Relaxed structures from a DFT study of the reaction Hf(NMe2)4 → Hf(NMe2)3* + NMe2* (dissociative adsorption) on bare GaAs(110)

They can include metastable forms and reference structures, such as a clean host or a free molecule. Learned potentials proposed many of the starting structures, and made any amorphous part.

A slab (As30C8Ga30H24HfN4), relaxed in r2SCAN+rVV10 with the first 24 atoms held:
97
Lattice="11.9803 0 0 0 11.2952 0 0 0 27.5" pbc="T T F"
As 1.997 1.584 6
As 5.99 1.583 6
As 9.984 1.584 6
As 1.997 7.231 6
As 5.99 7.231 6
As 9.984 7.231 6
Ga 0 0.397 6.671
Ga 3.993 0.396 6.671
Ga 7.987 0.396 6.671
Ga 0 6.044 6.671
Ga 3.993 6.044 6.671
Ga 7.987 6.044 6.671
Ga 1.996 2.787 8.159
Ga 5.99 2.787 8.159
Ga 9.984 2.787 8.159
As 0 4.211 8.239
As 3.993 4.21 8.239
As 7.987 4.21 8.239
Ga 1.997 8.434 8.158
Ga 5.99 8.434 8.159
Ga 9.984 8.434 8.158
As 0 9.858 8.238
As 3.993 9.858 8.238
As 7.987 9.858 8.238
Ga 0.005 0.017 10.217
Ga 3.996 0.018 10.216
Ga 7.997 0.021 10.214
As 5.994 1.446 10.237
As 9.99 1.448 10.229
As 2.003 1.453 10.241
Ga 7.975 5.626 10.239
Ga 11.978 5.634 10.242
As 2.001 7.056 10.224
As 5.98 7.054 10.211
As 9.973 7.054 10.218
Ga 3.991 5.604 10.289
As 0.004 4.2 12.247
Ga 6.012 8.437 12.237
Ga 2.017 8.463 12.241
As 11.968 9.829 12.167
As 4.014 9.853 12.18
As 7.993 9.867 12.178
Ga 2.021 2.794 12.333
Ga 5.956 2.787 12.324
Ga 9.976 2.789 12.31
As 7.973 4.203 12.252
Ga 9.973 8.427 12.26
As 4.001 4.255 12.351
Ga 11.911 0.33 13.742
Ga 3.964 0.345 13.781
Ga 7.966 0.366 13.778
Ga 11.967 6.044 13.8
Ga 8.006 6.073 13.78
Ga 4.093 5.94 14.173
As 1.999 7.238 14.345
As 1.926 1.47 14.422
As 6.076 7.347 14.394
As 9.996 7.261 14.444
As 5.964 1.525 14.465
As 9.96 1.554 14.458
H 4.042 9.104 15.522
H 2.24 4.201 15.592
H 3.688 3.212 15.755
H 5.851 4.254 16.085
N 3.991 5.285 16.087
C 3.16 4.077 16.168
H 3.253 10.504 16.282
C 3.878 9.613 16.474
C 5.298 4.978 16.696
H 11.129 5.326 16.72
H 5.898 5.883 16.795
H 4.857 9.971 16.827
H 0.597 4.37 17.08
H 2.907 3.833 17.211
Hf 2.726 6.779 17.21
H 11.059 7.697 17.347
C 11.969 5.208 17.424
N 3.249 8.734 17.434
N 0.759 6.427 17.533
H 5.15 4.548 17.69
C 11.91 7.519 18.018
H 0.501 8.448 18.075
H 11.528 4.923 18.391
H 2.342 10.276 18.566
C 3.027 9.425 18.692
H 5.174 7.311 18.866
N 3.42 6.159 19.025
H 11.509 7.3 19.019
H 3.967 9.822 19.102
H 2.597 8.75 19.435
H 1.789 4.961 19.578
C 4.69 6.615 19.556
H 5.384 5.781 19.737
C 2.761 5.273 19.961
H 3.359 4.369 20.155
H 4.555 7.135 20.516
H 2.601 5.763 20.934

A slab (As30C8Ga30H24HfN4), relaxed in r2SCAN+rVV10 with the first 24 atoms held:
97
Lattice="11.9803 0 0 0 11.2952 0 0 0 27.5" pbc="T T F"
As 1.997 1.584 6
As 5.99 1.583 6
As 9.984 1.584 6
As 1.997 7.231 6
As 5.99 7.231 6
As 9.984 7.231 6
Ga 0 0.397 6.671
Ga 3.993 0.396 6.671
Ga 7.987 0.396 6.671
Ga 0 6.044 6.671
Ga 3.993 6.044 6.671
Ga 7.987 6.044 6.671
Ga 1.996 2.787 8.159
Ga 5.99 2.787 8.159
Ga 9.984 2.787 8.159
As 0 4.211 8.239
As 3.993 4.21 8.239
As 7.987 4.21 8.239
Ga 1.997 8.434 8.158
Ga 5.99 8.434 8.159
Ga 9.984 8.434 8.158
As 0 9.858 8.238
As 3.993 9.858 8.238
As 7.987 9.858 8.238
Ga 0.005 0.015 10.221
Ga 3.99 0.018 10.213
Ga 7.995 0.025 10.212
As 5.989 1.447 10.236
As 2 1.455 10.243
As 9.99 1.45 10.232
Ga 0.001 5.632 10.242
Ga 7.978 5.627 10.238
As 2.001 7.055 10.226
As 5.981 7.052 10.209
As 9.976 7.054 10.217
Ga 3.99 5.603 10.291
Ga 6.002 8.443 12.228
As 4.002 9.845 12.165
As 11.971 9.826 12.174
As 7.991 9.865 12.172
Ga 2.024 2.792 12.339
Ga 5.96 2.789 12.322
Ga 9.976 2.798 12.311
As 0.008 4.203 12.251
As 7.971 4.212 12.254
Ga 2.011 8.441 12.26
Ga 9.971 8.429 12.256
As 4.001 4.255 12.357
Ga 11.921 0.334 13.744
Ga 3.975 0.318 13.787
Ga 7.977 0.364 13.768
Ga 11.963 6.046 13.806
Ga 7.98 6.094 13.77
Ga 4.08 5.939 14.181
As 1.942 1.465 14.426
As 5.973 1.517 14.448
As 1.995 7.233 14.384
As 9.981 7.261 14.439
As 6.047 7.369 14.392
As 9.965 1.554 14.457
H 4.088 10.139 15.513
H 3.491 3.256 15.77
H 2.141 4.386 15.786
H 5.758 4.033 15.909
H 2.446 9.632 15.944
N 4.043 5.275 16.106
C 3.103 4.156 16.254
C 3.419 9.88 16.371
C 5.364 4.813 16.57
H 6.074 5.642 16.59
H 11.743 8.337 16.721
H 11.633 5.786 16.761
H 5.971 9.47 16.878
H 3.325 10.793 16.977
N 3.99 8.789 17.113
H 2.941 3.912 17.314
Hf 3.121 6.955 17.295
H 5.281 4.391 17.576
N 1.136 7.015 17.647
C 0.379 8.253 17.627
C 0.269 5.859 17.673
H 1.045 9.118 17.669
C 5.267 9.192 17.675
H 0.841 4.933 17.765
H 5.721 8.388 18.252
H 5.15 10.059 18.34
H 11.554 5.903 18.523
H 11.689 8.313 18.495
H 5.834 6.41 18.754
N 3.751 6.256 19.101
C 5.129 6.179 19.553
H 5.373 5.172 19.92
H 1.826 5.941 19.893
C 2.87 5.849 20.185
H 5.316 6.88 20.379
H 3.063 4.808 20.484
H 3.029 6.474 21.076

A slab (As30C8Ga30H24HfN4), relaxed in r2SCAN+rVV10 with the first 24 atoms held:
97
Lattice="11.9803 0 0 0 11.2952 0 0 0 27.5" pbc="T T F"
As 1.997 1.584 6
As 5.99 1.583 6
As 9.984 1.584 6
As 1.997 7.231 6
As 5.99 7.231 6
As 9.984 7.231 6
Ga 0 0.397 6.671
Ga 3.993 0.396 6.671
Ga 7.987 0.396 6.671
Ga 0 6.044 6.671
Ga 3.993 6.044 6.671
Ga 7.987 6.044 6.671
Ga 1.996 2.787 8.159
Ga 5.99 2.787 8.159
Ga 9.984 2.787 8.159
As 0 4.211 8.239
As 3.993 4.21 8.239
As 7.987 4.21 8.239
Ga 1.997 8.434 8.158
Ga 5.99 8.434 8.159
Ga 9.984 8.434 8.158
As 0 9.858 8.238
As 3.993 9.858 8.238
As 7.987 9.858 8.238
Ga 0.007 0.014 10.222
Ga 3.989 0.02 10.211
Ga 7.995 0.024 10.211
As 5.991 1.446 10.237
As 9.99 1.447 10.229
As 2.001 1.456 10.242
Ga 0.002 5.635 10.237
Ga 7.977 5.627 10.239
As 2.002 7.058 10.232
As 5.982 7.055 10.21
As 9.976 7.054 10.217
Ga 3.992 5.605 10.291
As 0.006 4.194 12.235
Ga 6 8.455 12.223
As 11.971 9.829 12.179
As 3.998 9.852 12.167
As 7.995 9.865 12.17
Ga 2.027 2.794 12.338
Ga 5.961 2.783 12.326
Ga 9.974 2.793 12.308
As 7.971 4.21 12.255
Ga 2.011 8.446 12.269
Ga 9.974 8.427 12.257
As 4.006 4.253 12.354
Ga 11.923 0.341 13.745
Ga 3.969 0.32 13.796
Ga 7.977 0.361 13.769
Ga 11.967 6.032 13.785
Ga 7.996 6.087 13.78
Ga 4.084 5.936 14.176
As 1.94 1.482 14.426
As 1.997 7.219 14.383
As 9.997 7.258 14.439
As 6.054 7.363 14.375
As 5.974 1.51 14.454
As 9.963 1.555 14.457
H 3.976 10.04 15.423
H 3.625 3.248 15.669
H 5.909 4.214 15.696
H 2.223 4.32 15.788
N 4.098 5.269 16.1
H 1.516 10.02 16.087
C 3.206 4.101 16.21
C 5.461 4.837 16.48
H 5.129 9.281 16.516
C 4.172 9.808 16.501
H 0.211 7.304 16.649
H 6.102 5.699 16.663
H 4.288 10.773 17.015
H 11.636 5.681 17.073
N 3.109 9.023 17.054
C 1.868 9.77 17.102
H 3.068 3.791 17.255
Hf 3.168 6.999 17.284
H 5.429 4.228 17.386
C 0.134 6.591 17.47
H 1.083 9.199 17.599
H 1.998 10.714 17.648
N 1.433 6.297 18.046
H 11.434 7.016 18.222
N 4.466 6.905 18.837
H 0.847 4.451 18.887
H 4.871 8.96 18.993
H 4.278 4.816 19.084
C 1.287 5.414 19.186
H 6.246 7.905 19.39
H 5.868 5.464 19.5
C 4.789 5.673 19.529
C 5.155 8.02 19.462
H 2.245 5.216 19.664
H 0.624 5.854 19.944
H 4.905 8.084 20.531
H 4.493 5.722 20.587

A slab (As30C8Ga30H24HfN4), relaxed in r2SCAN+rVV10 with the first 24 atoms held:
97
Lattice="11.9803 0 0 0 11.2952 0 0 0 27.5" pbc="T T F"
As 1.997 1.584 6
As 5.99 1.583 6.001
As 9.984 1.584 6
As 1.997 7.231 6
As 5.99 7.231 6
As 9.984 7.231 6
Ga 0 0.397 6.671
Ga 3.993 0.396 6.671
Ga 7.987 0.396 6.671
Ga 0 6.044 6.671
Ga 3.993 6.044 6.671
Ga 7.987 6.044 6.671
Ga 1.996 2.787 8.159
Ga 5.99 2.787 8.159
Ga 9.984 2.787 8.159
As 0 4.211 8.239
As 3.993 4.21 8.238
As 7.987 4.21 8.238
Ga 1.997 8.434 8.158
Ga 5.99 8.434 8.159
Ga 9.984 8.434 8.158
As 0 9.858 8.238
As 3.994 9.858 8.238
As 7.987 9.858 8.238
Ga 0.002 0.036 10.204
Ga 3.993 0.042 10.203
Ga 7.996 0.05 10.196
As 5.991 1.468 10.239
As 9.995 1.477 10.247
Ga 7.982 5.605 10.249
As 1.994 7.023 10.203
As 5.982 7.027 10.198
As 9.984 7.016 10.189
As 1.996 1.476 10.256
Ga 0 5.582 10.309
Ga 3.989 5.591 10.284
As 4.012 9.838 12.129
As 7.99 9.835 12.1
As 11.958 9.801 12.111
Ga 6.004 8.43 12.195
Ga 9.968 8.401 12.19
Ga 2.008 8.46 12.17
Ga 5.962 2.803 12.335
As 7.987 4.213 12.292
Ga 1.982 2.801 12.373
Ga 10.012 2.805 12.357
As 0.005 4.274 12.417
As 3.986 4.26 12.359
Ga 3.993 0.298 13.745
Ga 7.963 0.287 13.717
Ga 11.908 0.254 13.717
Ga 8.003 6.121 13.79
Ga 4.098 5.995 14.138
Ga 11.97 6.017 14.224
As 2.038 7.358 14.314
As 1.936 1.358 14.415
As 9.942 1.441 14.439
As 5.994 1.47 14.44
As 6.06 7.398 14.386
As 9.95 7.383 14.391
H 4.066 3.225 15.139
H 2.459 3.771 15.545
H 0.181 3.285 15.694
H 10.541 3.979 15.822
C 3.505 3.785 15.891
N 3.986 5.161 16.024
N 0.13 5.341 16.212
C 11.545 3.986 16.26
H 6.021 4.634 16.315
H 4.138 8.122 16.631
H 3.566 3.241 16.836
C 5.22 5.186 16.82
Hf 2.152 6.009 16.828
H 3.092 9.525 16.812
H 10.247 6.151 16.865
H 5.556 6.212 16.972
H 11.609 7.244 17.029
C 11.311 6.194 17.114
H 11.457 3.626 17.289
C 3.469 8.631 17.333
H 1.516 3.081 17.762
H 5.037 4.719 17.794
N 2.381 7.77 17.763
H 11.438 5.858 18.152
H 4.075 8.957 18.19
H 0.981 9.279 18.247
N 2.187 4.925 18.568
C 1.802 3.53 18.712
C 1.513 8.433 18.708
H 2.629 2.933 19.123
H 0.772 7.739 19.108
H 0.954 3.42 19.405
H 2.085 8.831 19.558
H 2.974 6.45 19.787
C 2.638 5.418 19.86
H 3.472 4.81 20.24
H 1.836 5.36 20.612

A slab (As30C8Ga30H24HfN4), relaxed in r2SCAN+rVV10 with the first 24 atoms held:
97
Lattice="11.9803 0 0 0 11.2952 0 0 0 27.5" pbc="T T F"
As 1.997 1.584 6
As 5.99 1.583 6
As 9.984 1.584 6
As 1.997 7.231 6
As 5.99 7.231 6
As 9.984 7.231 6
Ga 0 0.397 6.671
Ga 3.993 0.396 6.671
Ga 7.987 0.396 6.671
Ga 0 6.044 6.671
Ga 3.993 6.044 6.671
Ga 7.987 6.044 6.671
Ga 1.996 2.787 8.159
Ga 5.99 2.787 8.159
Ga 9.984 2.787 8.159
As 0 4.211 8.239
As 3.993 4.21 8.239
As 7.987 4.21 8.239
Ga 1.997 8.434 8.158
Ga 5.99 8.434 8.159
Ga 9.984 8.434 8.158
As 0 9.858 8.238
As 3.993 9.858 8.238
As 7.987 9.858 8.238
As 2.015 1.421 10.226
As 5.994 1.447 10.248
As 9.97 1.414 10.209
Ga 7.97 5.645 10.235
Ga 0.005 5.651 10.208
As 2.006 7.067 10.207
As 5.982 7.078 10.231
As 9.977 7.065 10.214
Ga 4.009 11.286 10.237
Ga 7.976 11.285 10.237
Ga 0.004 0.009 10.251
Ga 4.002 5.62 10.271
As 0.021 4.088 12.109
As 7.995 4.227 12.239
Ga 1.962 8.495 12.2
Ga 10.01 8.474 12.226
As 4.003 9.851 12.244
As 7.982 9.861 12.243
Ga 2.063 2.732 12.318
Ga 5.953 2.833 12.315
Ga 9.965 2.751 12.267
As 3.978 4.275 12.301
Ga 5.994 8.407 12.31
As 11.966 9.917 12.27
Ga 11.951 5.907 13.596
Ga 3.987 0.42 13.791
Ga 7.973 0.439 13.782
Ga 7.975 6.056 13.822
Ga 11.925 0.159 14.197
As 1.981 7.062 14.205
Ga 4.158 5.698 14.321
As 9.964 1.639 14.425
As 10.083 7.174 14.351
As 1.972 1.544 14.458
As 5.978 1.6 14.469
As 6.035 7.281 14.483
H 9.759 9.726 15.465
H 2.733 9.94 15.525
H 1.965 4.385 15.797
N 4.036 4.662 15.877
N 11.722 10.352 16.018
Hf 0.577 8.303 16.137
H 4.093 9.04 16.209
H 6.084 4.802 16.311
C 10.274 10.179 16.31
H 11.888 5.279 16.45
C 2.766 4.496 16.531
C 3.171 9.579 16.468
H 9.814 11.147 16.527
C 5.127 4.672 16.822
H 1.345 0.119 16.932
H 11.757 0.933 17.016
H 2.76 3.58 17.14
H 3.439 10.466 17.06
C 0.278 11.255 17.066
H 2.506 5.341 17.201
N 2.232 8.722 17.171
H 10.119 9.537 17.187
H 5.176 3.712 17.356
H 10.388 5.457 17.366
C 11.465 5.674 17.375
N 11.718 7.098 17.494
H 5.04 5.469 17.583
H 0.106 10.835 18.064
H 11.925 5.122 18.206
H 3.708 7.653 18.217
C 2.783 8.214 18.406
C 11.228 7.637 18.745
H 10.135 7.56 18.823
H 11.501 8.693 18.85
H 2.073 7.545 18.89
H 3.029 9.032 19.098
H 11.663 7.106 19.603

A slab (As30C8Ga30H24HfN4), relaxed in r2SCAN+rVV10 with the first 24 atoms held:
97
Lattice="11.9803 0 0 0 11.2952 0 0 0 27.5" pbc="T T F"
As 1.997 1.584 6
As 5.99 1.583 6
As 9.984 1.584 6
As 1.997 7.231 6
As 5.99 7.231 6
As 9.984 7.231 6
Ga 0 0.397 6.671
Ga 3.993 0.396 6.671
Ga 7.987 0.396 6.671
Ga 0 6.044 6.671
Ga 3.993 6.044 6.671
Ga 7.987 6.044 6.671
Ga 1.996 2.787 8.159
Ga 5.99 2.787 8.159
Ga 9.984 2.787 8.159
As 0 4.211 8.239
As 3.993 4.21 8.239
As 7.987 4.21 8.239
Ga 1.997 8.434 8.158
Ga 5.99 8.434 8.159
Ga 9.984 8.434 8.158
As 0 9.858 8.238
As 3.993 9.858 8.238
As 7.987 9.858 8.238
Ga 7.983 0.004 10.228
As 2.017 1.431 10.224
As 9.979 1.423 10.211
As 5.993 1.452 10.248
Ga 0.001 5.645 10.214
Ga 7.968 5.636 10.237
As 2.005 7.056 10.206
As 5.978 7.065 10.219
As 9.972 7.056 10.207
Ga 4.006 11.293 10.23
Ga 0.009 0.01 10.251
Ga 3.997 5.603 10.297
As 0.019 4.1 12.13
Ga 1.962 8.474 12.201
Ga 10.001 8.457 12.217
As 3.995 9.842 12.219
As 7.987 9.867 12.218
Ga 2.064 2.747 12.312
Ga 5.947 2.835 12.318
Ga 9.965 2.754 12.278
As 7.992 4.228 12.25
Ga 5.998 8.426 12.263
As 11.959 9.891 12.251
As 3.986 4.294 12.373
Ga 11.974 5.905 13.643
Ga 3.968 0.397 13.768
Ga 7.96 0.423 13.776
Ga 7.989 6.077 13.814
Ga 11.891 0.128 14.165
As 2.012 7.064 14.224
As 1.934 1.496 14.405
As 9.947 1.617 14.426
Ga 4.228 5.782 14.403
As 10.094 7.185 14.355
As 5.958 1.576 14.458
As 6.086 7.373 14.455
H 9.779 9.654 15.611
H 2.822 9.921 15.55
H 2.374 4.017 15.833
N 11.754 10.363 16.003
N 4.17 5.058 16.132
Hf 0.627 8.337 16.16
H 4.151 8.987 16.246
H 3.724 2.984 16.294
C 10.332 10.185 16.385
C 3.273 3.977 16.451
C 3.246 9.556 16.498
H 9.859 11.156 16.559
H 6.025 5.835 16.745
H 1.42 0.133 16.843
H 5.937 4.06 16.791
C 5.364 4.99 16.946
H 11.838 0.947 16.993
H 0.229 4.933 16.993
C 0.36 11.269 17.025
H 1.647 5.99 17.075
H 3.537 10.438 17.086
N 2.277 8.734 17.205
H 10.253 9.62 17.326
N 11.773 6.977 17.357
H 2.964 4.024 17.508
C 0.654 5.81 17.503
H 9.979 5.887 17.47
H 9.815 7.615 17.78
C 10.467 6.755 17.934
H 5.091 5.027 18.011
H 0.232 10.847 18.028
H 3.667 7.54 18.242
C 2.818 8.208 18.44
H 0.796 5.551 18.561
H 10.541 6.563 19.013
H 2.054 7.65 18.98
H 3.172 9.021 19.087

A slab (As30C8Ga30H24HfN4), relaxed in r2SCAN+rVV10 with the first 24 atoms held:
97
Lattice="11.9803 0 0 0 11.2952 0 0 0 27.5" pbc="T T F"
As 1.997 1.584 6
As 5.99 1.583 6
As 9.984 1.584 6
As 1.997 7.231 6
As 5.99 7.231 6
As 9.984 7.231 6
Ga 0 0.397 6.671
Ga 3.993 0.396 6.671
Ga 7.987 0.396 6.671
Ga 0 6.044 6.671
Ga 3.993 6.044 6.671
Ga 7.987 6.044 6.671
Ga 1.996 2.787 8.159
Ga 5.99 2.787 8.159
Ga 9.984 2.787 8.159
As 0 4.211 8.239
As 3.993 4.21 8.239
As 7.987 4.21 8.239
Ga 1.997 8.434 8.158
Ga 5.99 8.434 8.159
Ga 9.984 8.434 8.158
As 0 9.858 8.238
As 3.993 9.858 8.238
As 7.987 9.858 8.238
Ga 0 0.024 10.211
Ga 3.998 0.014 10.221
Ga 7.996 0.009 10.219
As 5.998 1.439 10.234
As 9.982 1.446 10.227
As 2.005 1.451 10.239
Ga 7.976 5.627 10.239
Ga 11.976 5.639 10.237
As 2.002 7.058 10.221
As 5.981 7.056 10.212
As 9.971 7.059 10.224
Ga 3.995 5.604 10.292
As 0.004 4.181 12.225
Ga 1.995 8.5 12.212
As 11.948 9.846 12.161
As 4.017 9.852 12.195
As 7.984 9.862 12.194
Ga 2.039 2.793 12.33
Ga 5.967 2.789 12.311
Ga 9.969 2.783 12.308
As 4.016 4.249 12.346
As 7.978 4.213 12.253
Ga 6.008 8.418 12.252
Ga 9.969 8.424 12.276
Ga 11.911 0.33 13.758
Ga 3.978 0.365 13.776
Ga 7.963 0.374 13.785
Ga 11.921 6.017 13.767
Ga 7.989 6.077 13.795
Ga 4.105 5.897 14.199
As 2.008 7.15 14.231
As 1.935 1.48 14.416
As 6.056 7.343 14.421
As 5.968 1.552 14.464
As 9.957 1.56 14.462
As 9.992 7.252 14.47
H 1.604 9.762 15.403
H 2.005 4.356 15.612
H 3.437 3.33 15.73
H 11.846 9.767 15.734
N 3.794 5.387 16.099
C 2.937 4.202 16.165
C 0.871 9.789 16.211
H 3.499 10.102 16.306
H 5.264 9.933 16.354
H 5.489 4.151 16.452
H 0.964 10.76 16.722
C 5.021 5.066 16.84
H 5.74 5.881 16.77
C 4.342 9.815 16.941
Hf 2.589 7.308 17.009
N 1.05 8.688 17.125
H 2.688 3.957 17.203
H 0.34 5.766 17.316
N 4.203 8.449 17.407
H 6.269 8.108 17.691
H 11.002 8.588 17.734
H 4.38 10.528 17.777
H 4.787 4.889 17.899
C 0.027 8.752 18.153
H 0.828 4.399 18.329
C 0.736 5.493 18.305
C 5.323 8.085 18.252
N 2.002 6.158 18.556
H 0.017 9.741 18.633
H 5.203 7.081 18.662
H 0.205 8.009 18.928
H 11.951 5.783 19.038
H 5.418 8.781 19.097
C 2.545 5.842 19.854
H 2.746 4.766 19.961
H 3.48 6.38 20.023
H 1.85 6.124 20.658

A slab (As30C8Ga30H24HfN4), relaxed in r2SCAN+rVV10 with the first 24 atoms held:
97
Lattice="11.9803 0 0 0 11.2952 0 0 0 27.5" pbc="T T F"
As 1.997 1.584 6
As 5.99 1.583 6.001
As 9.984 1.584 6
As 1.997 7.231 6
As 5.99 7.231 6
As 9.984 7.231 6
Ga 0 0.397 6.671
Ga 3.993 0.396 6.671
Ga 7.987 0.396 6.671
Ga 0 6.044 6.671
Ga 3.993 6.044 6.671
Ga 7.987 6.044 6.671
Ga 1.996 2.787 8.159
Ga 5.99 2.787 8.159
Ga 9.984 2.787 8.159
As 0 4.211 8.239
As 3.993 4.21 8.238
As 7.987 4.21 8.238
Ga 1.997 8.434 8.158
Ga 5.99 8.434 8.159
Ga 9.984 8.434 8.158
As 0 9.858 8.238
As 3.994 9.858 8.238
As 7.987 9.858 8.238
Ga 7.982 0.005 10.227
As 2.018 1.431 10.225
As 9.979 1.421 10.209
As 5.991 1.452 10.249
Ga 0.003 5.645 10.214
Ga 7.967 5.637 10.236
As 2.004 7.058 10.207
As 5.977 7.066 10.221
As 9.972 7.055 10.206
Ga 4.005 11.291 10.231
Ga 0.01 0.009 10.251
Ga 3.996 5.603 10.296
As 0.021 4.097 12.128
As 7.99 4.227 12.248
Ga 1.959 8.472 12.206
Ga 10.001 8.46 12.211
As 3.994 9.839 12.221
As 7.988 9.871 12.22
Ga 2.066 2.743 12.316
Ga 5.944 2.834 12.319
Ga 9.964 2.756 12.271
Ga 6 8.428 12.265
As 11.958 9.894 12.253
As 3.985 4.295 12.372
Ga 11.976 5.902 13.64
Ga 3.965 0.393 13.772
Ga 7.961 0.43 13.777
Ga 7.99 6.075 13.812
Ga 11.886 0.134 14.167
As 2.011 7.06 14.23
As 10.094 7.186 14.346
As 1.934 1.495 14.413
As 9.946 1.631 14.424
Ga 4.234 5.779 14.406
As 5.955 1.574 14.46
As 6.09 7.373 14.456
H 9.76 9.665 15.601
H 2.837 9.896 15.587
H 2.373 4.032 15.849
N 11.74 10.358 15.999
N 4.183 5.056 16.134
Hf 0.593 8.323 16.153
H 3.718 2.987 16.3
H 4.132 8.936 16.309
C 10.316 10.188 16.378
C 3.277 3.984 16.46
C 3.23 9.518 16.542
H 9.849 11.161 16.557
H 6.063 5.795 16.722
H 1.412 0.109 16.849
H 5.936 4.022 16.772
H 0.142 4.918 16.941
C 5.387 4.965 16.933
H 11.839 0.942 16.991
C 0.35 11.258 17.026
H 1.575 5.952 17.063
H 3.521 10.392 17.143
N 2.233 8.709 17.222
N 11.715 6.963 17.337
H 10.233 9.618 17.316
H 9.905 5.897 17.427
H 2.976 4.036 17.52
C 0.573 5.779 17.473
H 9.762 7.624 17.753
C 10.402 6.754 17.903
H 5.129 5.01 18.002
H 0.212 10.838 18.028
H 3.583 7.498 18.293
H 0.696 5.499 18.528
C 2.734 8.173 18.469
H 10.465 6.55 18.98
H 1.95 7.622 18.987
H 3.079 8.981 19.129
